Relaxed surfaces of Cu7Be (Fm-3m)

Miller indices refer to the conventional cell with roughly a = 7.2 Å. A slab's termination, or an adsorbate's site, needn't be the most stable one. Unless it was free, the lattice is the bulk crystal's, which may come from another functional.

A (111) slab (2 Be and 14 Cu atoms), relaxed in RPBE with the first 8 atoms held:
16
Lattice="5.1284 0 0 -2.5642 4.4413 0 0 0 20.4209" pbc="T T F"
Cu 1.281 0.74 5.805
Cu 3.847 0.74 5.805
Cu 2.564 2.962 5.805
Be 0 2.961 6.015
Cu 0 0 7.914
Cu 2.564 0 7.914
Cu -1.282 2.221 7.914
Cu 1.282 2.221 7.914
Cu 0 1.485 9.995
Be 2.564 1.48 9.99
Cu -1.278 3.699 9.995
Cu 1.278 3.699 9.995
Cu 1.302 0.751 12.04
Cu 3.827 0.751 12.04
Cu 2.564 2.938 12.04
Cu 0 2.961 12.122

A (111) slab with H added as an adsorbate (2 Be, 14 Cu and 1 H atoms), relaxed in RPBE with the first 8 atoms held:
17
Lattice="5.1284 0 0 -2.5642 4.4413 0 0 0 20.4209" pbc="T T F"
Cu 0 2.961 5.789
Cu 1.301 0.751 5.865
Cu 3.827 0.751 5.865
Cu 2.564 2.938 5.865
Cu 0 1.48 7.914
Be 2.564 1.48 7.914
Cu -1.282 3.701 7.914
Cu 1.282 3.701 7.914
Cu 0 0 9.952
Cu 2.564 0.014 9.987
Cu 1.294 2.214 9.987
Cu 3.834 2.214 9.987
Be 0 2.961 11.821
Cu 1.281 0.739 12.113
Cu 3.848 0.739 12.113
Cu 2.564 2.963 12.113
H 0 0 13.038

A (111) slab with H added as an adsorbate (2 Be, 14 Cu and 1 H atoms), relaxed in RPBE with the first 8 atoms held:
17
Lattice="5.1284 0 0 -2.5642 4.4413 0 0 0 20.4209" pbc="T T F"
Cu 0 2.961 5.789
Cu 1.301 0.751 5.865
Cu 3.827 0.751 5.865
Cu 2.564 2.938 5.865
Cu 0 1.48 7.914
Be 2.564 1.48 7.914
Cu -1.282 3.701 7.914
Cu 1.282 3.701 7.914
Cu 2.585 0.035 9.938
Cu 1.322 2.222 9.938
Cu 0.012 0.007 9.978
Cu -1.245 2.242 10.067
Be 0.091 3.014 11.916
Cu 1.301 0.751 12.017
Cu 3.864 0.759 12.132
Cu 2.589 2.967 12.131
H 1.178 3.641 12.933

A (111) slab with H added as an adsorbate (2 Be, 14 Cu and 1 H atoms), relaxed in RPBE with the first 8 atoms held:
17
Lattice="5.1284 0 0 -2.5642 4.4413 0 0 0 20.4209" pbc="T T F"
Cu 0 2.961 5.789
Cu 1.301 0.751 5.865
Cu 3.827 0.751 5.865
Cu 2.564 2.938 5.865
Cu 0 1.48 7.914
Be 2.564 1.48 7.914
Cu -1.282 3.701 7.914
Cu 1.282 3.701 7.914
Cu 2.564 0.011 9.943
Cu 1.292 2.215 9.943
Cu 3.837 2.215 9.943
Cu 0 0 10.082
Be 0 2.961 11.801
Cu 1.286 0.742 12.139
Cu 3.843 0.742 12.139
Cu 2.564 2.957 12.139
H 2.564 1.48 13.063

A (111) slab with H added as an adsorbate (2 Be, 14 Cu and 1 H atoms), relaxed in RPBE with the first 8 atoms held:
17
Lattice="5.1284 0 0 -2.5642 4.4413 0 0 0 20.4209" pbc="T T F"
Cu 0 2.961 5.789
Cu 1.301 0.751 5.865
Cu 3.827 0.751 5.865
Cu 2.564 2.938 5.865
Cu 0 1.48 7.914
Be 2.564 1.48 7.914
Cu -1.282 3.701 7.914
Cu 1.282 3.701 7.914
Cu 0 0 10.02
Cu 2.564 0.006 9.974
Cu 1.288 2.217 9.974
Cu 3.841 2.217 9.974
Be 0 2.961 11.88
Cu 1.285 0.742 12.081
Cu 3.844 0.742 12.081
Cu 2.564 2.958 12.081
H 0 2.961 13.294

A (111) slab with CO added as an adsorbate (2 Be, 1 C, 14 Cu and 1 O atoms), relaxed in RPBE with the first 8 atoms held:
18
Lattice="5.1284 0 0 -2.5642 4.4413 0 0 0 20.4209" pbc="T T F"
Cu 0 2.961 5.789
Cu 1.301 0.751 5.865
Cu 3.827 0.751 5.865
Cu 2.564 2.938 5.865
Cu 0 1.48 7.914
Be 2.564 1.48 7.914
Cu -1.282 3.701 7.914
Cu 1.282 3.701 7.914
Cu 2.564 0.018 9.952
Cu 1.298 2.21 9.952
Cu 3.83 2.21 9.952
Cu -2.564 4.44 10.077
Be 0 2.96 11.774
Cu 1.285 0.739 12.154
Cu 3.844 0.74 12.154
Cu 2.565 2.955 12.155
C 2.565 1.48 13.591
O 2.564 1.477 14.768

A (111) slab with CO added as an adsorbate (2 Be, 1 C, 14 Cu and 1 O atoms), relaxed in RPBE with the first 8 atoms held:
18
Lattice="5.1284 0 0 -2.5642 4.4413 0 0 0 20.4209" pbc="T T F"
Cu 0 2.961 5.789
Cu 1.301 0.751 5.865
Cu 3.827 0.751 5.865
Cu 2.564 2.938 5.865
Cu 0 1.48 7.914
Be 2.564 1.48 7.914
Cu -1.282 3.701 7.914
Cu 1.282 3.701 7.914
Cu 0 0 9.958
Cu 2.564 0.014 9.993
Cu 1.295 2.213 9.992
Cu 3.835 2.213 9.993
Be 0.001 2.961 11.82
Cu 1.288 0.742 12.134
Cu 3.841 0.743 12.134
Cu 2.564 2.953 12.134
C -2.561 4.44 13.549
O -2.563 4.439 14.728

A (111) slab with CO added as an adsorbate (2 Be, 1 C, 14 Cu and 1 O atoms), relaxed in RPBE with the first 8 atoms held:
18
Lattice="5.1284 0 0 -2.5642 4.4413 0 0 0 20.4209" pbc="T T F"
Cu 0 2.961 5.789
Cu 1.301 0.751 5.865
Cu 3.827 0.751 5.865
Cu 2.564 2.938 5.865
Cu 0 1.48 7.914
Be 2.564 1.48 7.914
Cu -1.282 3.701 7.914
Cu 1.282 3.701 7.914
Cu 2.567 0.016 9.962
Cu -1.272 2.225 9.979
Cu 1.277 2.224 9.979
Cu 2.567 4.434 10
Be 0.003 2.996 11.969
Cu 1.273 0.745 12.071
Cu 3.864 0.747 12.07
Cu 2.567 2.937 12.063
C 0.007 3.542 13.587
O 0.009 3.774 14.734
